Relaxed structures from a DFT study of the reaction SiH3(g) + H* → SiH4(g) (abstraction by a radical) at a surface C atom on H-covered 4H-SiC(000-1)

They can include metastable forms, forms that only their symmetry keeps from distorting, and reference structures, such as a clean host or a free molecule. Many lattices were held, and may come from another functional. Learned potentials proposed many of the starting structures, and made any amorphous part.

A slab (48 C, 27 H and 49 Si atoms, net moment 1 μB), relaxed in r2SCAN+rVV10 with the first 36 atoms held:
124
Lattice="10.6518 0 0 -5.3259 9.2247 0 0 0 27.5" pbc="T T F"
H 3.551 0 6
H 8.877 0 6
H 0.888 1.538 6
H 6.213 1.538 6
H -1.775 3.075 6
H 3.551 3.075 6
H 0.888 4.612 6
H 6.213 4.612 6
H -1.775 6.15 6
H 3.551 6.15 6
H -4.438 7.687 6
H 0.888 7.687 6
Si 3.551 0 7.49
Si 8.877 0 7.49
Si 0.888 1.538 7.49
Si 6.213 1.538 7.49
Si -1.775 3.075 7.49
Si 3.551 3.075 7.49
Si 0.888 4.612 7.49
Si 6.213 4.612 7.49
Si -1.775 6.15 7.49
Si 3.551 6.15 7.49
Si -4.438 7.687 7.49
Si 0.888 7.687 7.49
C 0 0 8.117
C 5.326 0 8.117
C 2.663 1.538 8.117
C 7.989 1.538 8.117
C 0 3.075 8.117
C 5.326 3.075 8.117
C -2.663 4.612 8.117
C 2.663 4.612 8.117
C 0 6.15 8.117
C 5.326 6.15 8.117
C -2.663 7.687 8.117
C 2.663 7.687 8.117
Si 0 0 10.007
Si 5.326 0 10.007
Si 2.663 1.537 10.008
Si 7.989 1.538 10.008
Si 0 3.075 10.008
Si 5.326 3.075 10.008
Si -2.663 4.612 10.007
Si 2.663 4.612 10.007
Si 5.326 6.15 10.008
Si 0 6.15 10.008
Si -2.663 7.687 10.008
Si 2.663 7.688 10.008
C 3.551 0 10.641
C 8.877 0 10.641
C 0.887 1.537 10.641
C 6.214 1.537 10.641
C -1.775 3.075 10.641
C 3.551 3.075 10.641
C 0.888 4.613 10.641
C 6.214 4.612 10.641
C -1.775 6.15 10.641
C 3.551 6.15 10.641
C -4.438 7.687 10.641
C 0.888 7.688 10.642
Si 3.551 0 12.525
Si 8.876 0 12.525
Si 0.887 1.537 12.525
Si 6.214 1.537 12.525
Si -1.776 3.075 12.525
Si 3.55 3.075 12.524
Si 0.887 4.613 12.524
Si 6.214 4.612 12.525
Si -1.776 6.15 12.525
Si 3.55 6.15 12.525
Si -4.438 7.688 12.525
Si 0.887 7.687 12.525
C 1.775 0 13.155
C 7.101 0 13.155
C -0.888 1.538 13.155
C 4.438 1.537 13.154
C 1.775 3.075 13.153
C 7.101 3.075 13.155
C -0.888 4.612 13.155
C 4.438 4.612 13.155
C 1.775 6.15 13.155
C -3.551 6.15 13.155
C -0.888 7.687 13.156
C 4.438 7.687 13.155
Si 1.775 0 15.046
Si 7.101 0 15.047
Si -0.888 1.538 15.047
Si 4.439 1.536 15.044
Si 1.774 3.075 15.043
Si 7.101 3.075 15.047
Si -0.888 4.612 15.046
Si 4.438 4.613 15.046
Si 1.775 6.15 15.046
Si -3.551 6.15 15.046
Si -0.888 7.687 15.047
Si 4.438 7.688 15.045
C 3.55 0 15.643
C 8.876 0 15.642
C 0.888 1.538 15.642
C 6.213 1.538 15.643
C -1.775 3.075 15.643
C 3.55 3.074 15.637
C 0.888 4.612 15.642
C 6.213 4.612 15.641
C -1.776 6.15 15.643
C 3.55 6.151 15.641
C -4.439 7.687 15.642
C 0.888 7.687 15.643
H 3.551 0.002 16.746
H 8.877 -0.001 16.745
H 0.889 1.54 16.745
H 6.211 1.538 16.746
H -1.775 3.075 16.746
H 3.542 3.064 16.739
H 0.889 4.611 16.745
H 6.21 4.615 16.745
H -1.776 6.15 16.746
H 3.551 6.152 16.744
H 0.888 7.686 16.746
H 6.212 7.686 16.745
H 3.004 4.566 18.995
H 4.676 2.795 19.24
Si 4.413 4.252 19.337
H 4.769 4.773 20.679

A slab (48 C, 27 H and 49 Si atoms, net moment 1 μB), relaxed in r2SCAN+rVV10 with the first 36 atoms held:
124
Lattice="10.6518 0 0 -5.3259 9.2247 0 0 0 27.5" pbc="T T F"
H 3.551 0 6
H 8.877 0 6
H 0.888 1.538 6
H 6.213 1.538 6
H -1.775 3.075 6
H 3.551 3.075 6
H 0.888 4.612 6
H 6.213 4.612 6
H -1.775 6.15 6
H 3.551 6.15 6
H -4.438 7.687 6
H 0.888 7.687 6
Si 3.551 0 7.49
Si 8.877 0 7.49
Si 0.888 1.538 7.49
Si 6.213 1.538 7.49
Si -1.775 3.075 7.49
Si 3.551 3.075 7.49
Si 0.888 4.612 7.49
Si 6.213 4.612 7.49
Si -1.775 6.15 7.49
Si 3.551 6.15 7.49
Si -4.438 7.687 7.49
Si 0.888 7.687 7.49
C 0 0 8.117
C 5.326 0 8.117
C 2.663 1.538 8.117
C 7.989 1.538 8.117
C 0 3.075 8.117
C 5.326 3.075 8.117
C -2.663 4.612 8.117
C 2.663 4.612 8.117
C 0 6.15 8.117
C 5.326 6.15 8.117
C -2.663 7.687 8.117
C 2.663 7.687 8.117
Si 0 -0.001 10.007
Si 5.326 0 10.007
Si 2.663 1.538 10.009
Si 7.99 1.538 10.007
Si 0 3.075 10.008
Si 5.325 3.075 10.009
Si -2.662 4.612 10.007
Si 2.663 4.612 10.008
Si 5.326 6.15 10.008
Si 0 6.151 10.007
Si -2.663 7.687 10.007
Si 2.662 7.688 10.007
C 8.877 0 10.642
C 0.887 1.536 10.64
C 6.215 1.537 10.64
C -1.775 3.075 10.642
C 3.551 3.075 10.645
C 0.887 4.613 10.64
C 6.215 4.612 10.64
C -1.775 6.15 10.642
C 3.55 6.151 10.64
C -4.438 7.687 10.642
C 0.888 7.687 10.642
C -1.776 9.224 10.64
Si 8.877 0 12.526
Si 0.885 1.535 12.524
Si 6.217 1.535 12.524
Si -1.775 3.075 12.527
Si 3.551 3.075 12.533
Si 0.885 4.614 12.524
Si 6.217 4.614 12.524
Si -1.775 6.15 12.526
Si 3.55 6.153 12.523
Si -4.438 7.687 12.527
Si 0.888 7.687 12.526
Si -1.775 9.221 12.524
C 4.443 1.529 13.147
C 1.766 3.075 13.147
C 4.443 4.62 13.146
C 1.776 0 13.156
C 9.763 1.537 13.157
C 7.101 3.075 13.156
C -0.889 4.613 13.157
C 1.776 6.149 13.156
C -3.549 6.15 13.157
C -0.887 7.686 13.157
C 4.439 7.688 13.157
C 1.777 9.224 13.157
Si 1.776 0.001 15.048
Si 4.445 1.525 15.05
Si 9.762 1.537 15.048
Si 1.762 3.075 15.05
Si 7.1 3.075 15.048
Si -0.889 4.613 15.048
Si 4.445 4.624 15.049
Si 1.776 6.148 15.048
Si -3.549 6.151 15.048
Si -0.887 7.685 15.048
Si 4.439 7.689 15.048
Si 1.777 9.223 15.048
C 3.551 3.074 15.479
C 8.877 0 15.645
C 0.885 1.535 15.648
C 6.217 1.536 15.648
C -1.776 3.075 15.644
C 0.885 4.614 15.648
C 6.217 4.613 15.648
C -1.775 6.149 15.645
C 3.55 6.153 15.648
C -4.438 7.688 15.644
C 0.888 7.686 15.644
C -1.776 9.221 15.648
H 8.877 -0.001 16.748
H -1.775 3.075 16.747
H -1.775 6.149 16.748
H -4.438 7.687 16.746
H 0.888 7.686 16.746
H 0.884 1.535 16.751
H 6.218 1.535 16.751
H 0.884 4.614 16.751
H 6.217 4.614 16.751
H 3.551 6.154 16.751
H -1.775 9.221 16.751
H 3.514 3.205 17.932
Si 3.414 3.233 19.415
H 2.095 3.778 19.817
H 3.556 1.858 19.951
H 4.486 4.089 19.977

A slab (48 C, 27 H and 49 Si atoms, net moment 1 μB), relaxed in r2SCAN+rVV10 with the first 36 atoms held:
124
Lattice="10.6518 0 0 -5.3259 9.2247 0 0 0 27.5" pbc="T T F"
H 3.551 0 6
H 8.877 0 6
H 0.888 1.538 6
H 6.213 1.538 6
H -1.775 3.075 6
H 3.551 3.075 6
H 0.888 4.612 6
H 6.213 4.612 6
H -1.775 6.15 6
H 3.551 6.15 6
H -4.438 7.687 6
H 0.888 7.687 6
Si 3.551 0 7.49
Si 8.877 0 7.49
Si 0.888 1.538 7.49
Si 6.213 1.538 7.49
Si -1.775 3.075 7.49
Si 3.551 3.075 7.49
Si 0.888 4.612 7.49
Si 6.213 4.612 7.49
Si -1.775 6.15 7.49
Si 3.551 6.15 7.49
Si -4.438 7.687 7.49
Si 0.888 7.687 7.49
C 0 0 8.117
C 5.326 0 8.117
C 2.663 1.538 8.117
C 7.989 1.538 8.117
C 0 3.075 8.117
C 5.326 3.075 8.117
C -2.663 4.612 8.117
C 2.663 4.612 8.117
C 0 6.15 8.117
C 5.326 6.15 8.117
C -2.663 7.687 8.117
C 2.663 7.687 8.117
Si 0 0 10.007
Si 5.326 0 10.007
Si 2.663 1.537 10.007
Si 7.989 1.538 10.008
Si 0 3.075 10.007
Si 5.326 3.075 10.008
Si -2.663 4.612 10.007
Si 2.663 4.612 10.007
Si 5.326 6.15 10.008
Si 0 6.15 10.007
Si -2.663 7.687 10.008
Si 2.663 7.687 10.008
C 3.551 0 10.641
C 8.876 0 10.642
C 0.887 1.537 10.641
C 6.213 1.537 10.641
C -1.775 3.075 10.642
C 3.55 3.075 10.641
C 0.887 4.613 10.641
C 6.214 4.612 10.641
C -1.775 6.15 10.641
C 3.55 6.15 10.641
C -4.438 7.687 10.641
C 0.887 7.687 10.641
Si 3.551 0 12.525
Si 8.876 0 12.525
Si 0.887 1.537 12.524
Si 6.214 1.537 12.525
Si -1.775 3.075 12.525
Si 3.551 3.075 12.524
Si 0.887 4.613 12.524
Si 6.214 4.613 12.524
Si -1.775 6.15 12.525
Si 3.55 6.15 12.524
Si -4.438 7.688 12.525
Si 0.887 7.687 12.525
C 1.775 0 13.155
C 7.101 0 13.155
C -0.888 1.538 13.155
C 4.438 1.537 13.155
C 1.774 3.075 13.152
C 7.101 3.075 13.155
C -0.888 4.613 13.156
C 4.438 4.613 13.153
C 1.775 6.15 13.155
C -3.55 6.15 13.155
C -0.888 7.687 13.155
C 4.438 7.687 13.155
Si 1.775 0 15.046
Si 7.101 0 15.046
Si -0.888 1.537 15.047
Si 4.438 1.536 15.046
Si 1.773 3.075 15.041
Si 7.101 3.076 15.047
Si -0.888 4.613 15.047
Si 4.439 4.614 15.043
Si 1.775 6.15 15.047
Si -3.55 6.15 15.046
Si -0.888 7.688 15.046
Si 4.438 7.688 15.046
C 3.55 0 15.642
C 8.876 0 15.643
C 0.888 1.538 15.641
C 6.214 1.538 15.644
C -1.775 3.075 15.643
C 3.549 3.076 15.631
C 0.888 4.612 15.643
C 6.213 4.613 15.641
C 3.551 6.15 15.643
C -1.775 6.15 15.643
C -4.438 7.688 15.642
C 0.888 7.687 15.643
H 8.876 0 16.746
H 0.891 1.541 16.745
H 6.22 1.534 16.746
H -1.776 3.075 16.746
H 3.534 3.086 16.738
H 0.893 4.607 16.746
H 6.212 4.614 16.744
H 3.552 6.147 16.746
H -1.775 6.151 16.746
H -4.438 7.688 16.745
H 0.887 7.688 16.746
H -1.777 9.224 16.745
H 4.388 1.208 18.884
H 5.641 3.308 18.915
Si 4.365 2.641 19.269
H 4.052 2.805 20.71

A slab (48 C, 27 H and 49 Si atoms, net moment 1 μB), relaxed in r2SCAN+rVV10 with the first 36 atoms held:
124
Lattice="10.6518 0 0 -5.3259 9.2247 0 0 0 27.5" pbc="T T F"
H 3.551 0 6
H 8.877 0 6
H 0.888 1.538 6
H 6.213 1.538 6
H -1.775 3.075 6
H 3.551 3.075 6
H 0.888 4.612 6
H 6.213 4.612 6
H -1.775 6.15 6
H 3.551 6.15 6
H -4.438 7.687 6
H 0.888 7.687 6
Si 3.551 0 7.49
Si 8.877 0 7.49
Si 0.888 1.538 7.49
Si 6.213 1.538 7.49
Si -1.775 3.075 7.49
Si 3.551 3.075 7.49
Si 0.888 4.612 7.49
Si 6.213 4.612 7.49
Si -1.775 6.15 7.49
Si 3.551 6.15 7.49
Si -4.438 7.687 7.49
Si 0.888 7.687 7.49
C 0 0 8.117
C 5.326 0 8.117
C 2.663 1.538 8.117
C 7.989 1.538 8.117
C 0 3.075 8.117
C 5.326 3.075 8.117
C -2.663 4.612 8.117
C 2.663 4.612 8.117
C 0 6.15 8.117
C 5.326 6.15 8.117
C -2.663 7.687 8.117
C 2.663 7.687 8.117
Si 0 0 10.007
Si 5.326 0 10.007
Si 2.663 1.538 10.007
Si 7.989 1.537 10.008
Si 0 3.075 10.007
Si 5.326 3.075 10.007
Si -2.662 4.612 10.007
Si 2.663 4.613 10.007
Si 0 6.15 10.008
Si 5.326 6.15 10.007
Si -2.663 7.687 10.008
Si 2.663 7.687 10.008
C 3.551 0 10.641
C 8.877 0 10.641
C 0.888 1.537 10.64
C 6.214 1.537 10.641
C -1.775 3.075 10.641
C 3.551 3.075 10.64
C 0.888 4.613 10.64
C 6.214 4.612 10.641
C -1.775 6.15 10.642
C 3.551 6.15 10.64
C -4.438 7.687 10.642
C 0.888 7.687 10.641
Si 3.551 0 12.524
Si 8.877 0 12.525
Si 0.887 1.537 12.524
Si 6.214 1.537 12.524
Si -1.775 3.075 12.525
Si 3.551 3.075 12.523
Si 0.888 4.613 12.523
Si 6.215 4.613 12.524
Si -1.775 6.15 12.525
Si 3.551 6.15 12.524
Si -4.438 7.687 12.525
Si 0.888 7.687 12.525
C 1.776 0 13.154
C 7.102 0 13.155
C -0.887 1.537 13.155
C 4.439 1.537 13.151
C 1.775 3.075 13.151
C 7.101 3.075 13.155
C -0.887 4.613 13.155
C 4.439 4.613 13.151
C -3.55 6.15 13.155
C 1.776 6.15 13.155
C -0.887 7.687 13.155
C 4.439 7.687 13.155
Si 1.776 0 15.045
Si 7.102 0 15.046
Si -0.887 1.537 15.046
Si 4.44 1.536 15.042
Si 1.775 3.075 15.04
Si 7.102 3.075 15.046
Si -0.886 4.613 15.046
Si 4.439 4.613 15.041
Si -3.549 6.15 15.046
Si 1.777 6.149 15.045
Si -0.887 7.688 15.046
Si 4.439 7.687 15.046
C 3.552 0.001 15.642
C 8.877 0 15.642
C 0.889 1.538 15.641
C 6.214 1.538 15.642
C -1.774 3.075 15.642
C 3.551 3.075 15.623
C 0.889 4.612 15.642
C 6.213 4.612 15.641
C -1.774 6.15 15.642
C 3.552 6.149 15.642
C -4.437 7.688 15.642
C 0.889 7.687 15.642
H 3.553 0.004 16.745
H 8.877 0 16.745
H 0.891 1.541 16.745
H 6.211 1.538 16.745
H -1.772 3.075 16.745
H 3.542 3.075 16.731
H 0.892 4.609 16.745
H 6.212 4.612 16.745
H -1.774 6.15 16.745
H 3.553 6.147 16.745
H -4.436 7.689 16.745
H 0.889 7.686 16.745
Si 3.542 3.103 19.397
H 4.808 2.333 19.473
H 3.745 4.516 19.797
H 2.47 2.461 20.194

A slab (48 C, 27 H and 49 Si atoms, net moment 1 μB), relaxed in r2SCAN+rVV10 with the first 36 atoms held:
124
Lattice="10.6518 0 0 -5.3259 9.2247 0 0 0 27.5" pbc="T T F"
H 3.551 0 6
H 8.877 0 6
H 0.888 1.538 6
H 6.213 1.538 6
H -1.775 3.075 6
H 3.551 3.075 6
H 0.888 4.612 6
H 6.213 4.612 6
H -1.775 6.15 6
H 3.551 6.15 6
H -4.438 7.687 6
H 0.888 7.687 6
Si 3.551 0 7.49
Si 8.877 0 7.49
Si 0.888 1.538 7.49
Si 6.213 1.538 7.49
Si -1.775 3.075 7.49
Si 3.551 3.075 7.49
Si 0.888 4.612 7.49
Si 6.213 4.612 7.49
Si -1.775 6.15 7.49
Si 3.551 6.15 7.49
Si -4.438 7.687 7.49
Si 0.888 7.687 7.49
C 0 0 8.117
C 5.326 0 8.117
C 2.663 1.538 8.117
C 7.989 1.538 8.117
C 0 3.075 8.117
C 5.326 3.075 8.117
C -2.663 4.612 8.117
C 2.663 4.612 8.117
C 0 6.15 8.117
C 5.326 6.15 8.117
C -2.663 7.687 8.117
C 2.663 7.687 8.117
Si 0 0 10.007
Si 5.326 0 10.007
Si 2.663 1.537 10.007
Si 7.989 1.537 10.008
Si 0 3.075 10.008
Si 5.326 3.075 10.008
Si -2.663 4.612 10.007
Si 2.663 4.612 10.007
Si 5.326 6.15 10.008
Si 0 6.15 10.008
Si -2.663 7.687 10.008
Si 2.663 7.687 10.008
C 3.55 0 10.641
C 8.877 0 10.642
C 0.887 1.537 10.641
C 6.214 1.537 10.641
C -1.775 3.075 10.642
C 3.551 3.075 10.641
C 0.888 4.613 10.641
C 6.214 4.612 10.641
C -1.775 6.15 10.642
C 3.55 6.15 10.641
C -4.438 7.687 10.642
C 0.887 7.688 10.642
Si 3.551 0 12.524
Si 8.877 0 12.526
Si 0.887 1.537 12.524
Si 6.214 1.537 12.524
Si -1.775 3.075 12.525
Si 3.55 3.075 12.524
Si 0.887 4.613 12.524
Si 6.214 4.613 12.525
Si -1.775 6.15 12.525
Si 3.55 6.15 12.525
Si -4.438 7.687 12.525
Si 0.887 7.688 12.526
C 1.775 0 13.155
C 7.101 0 13.156
C -0.888 1.537 13.156
C 4.439 1.537 13.153
C 1.774 3.075 13.153
C 7.101 3.075 13.155
C -0.888 4.612 13.156
C 4.439 4.613 13.153
C -3.551 6.15 13.156
C 1.775 6.15 13.155
C -0.888 7.687 13.156
C 4.438 7.687 13.156
Si 1.775 0 15.047
Si 7.101 0 15.047
Si -0.888 1.537 15.047
Si 4.439 1.536 15.043
Si 1.773 3.075 15.043
Si 7.101 3.075 15.047
Si -0.888 4.612 15.047
Si 4.439 4.614 15.043
Si -3.551 6.15 15.047
Si 1.775 6.149 15.047
Si -0.888 7.688 15.047
Si 4.438 7.688 15.047
C 3.551 0.001 15.643
C 8.876 0 15.643
C 0.888 1.538 15.643
C 6.213 1.538 15.643
C -1.776 3.075 15.643
C 3.55 3.075 15.63
C 0.888 4.612 15.642
C 6.213 4.613 15.643
C 3.551 6.15 15.643
C -1.775 6.15 15.643
C -4.438 7.688 15.643
C 0.888 7.687 15.643
H 3.552 0.004 16.746
H 8.876 0 16.746
H 0.891 1.541 16.746
H 6.21 1.539 16.746
H -1.776 3.075 16.746
H 3.549 3.073 16.733
H 0.89 4.61 16.745
H 6.21 4.612 16.746
H -1.775 6.15 16.746
H 3.551 6.147 16.746
H -4.438 7.688 16.746
H 0.888 7.687 16.746
H 4.974 3.283 19.025
H 2.786 4.381 19.018
H 2.931 1.938 19.084
Si 3.568 3.213 19.492
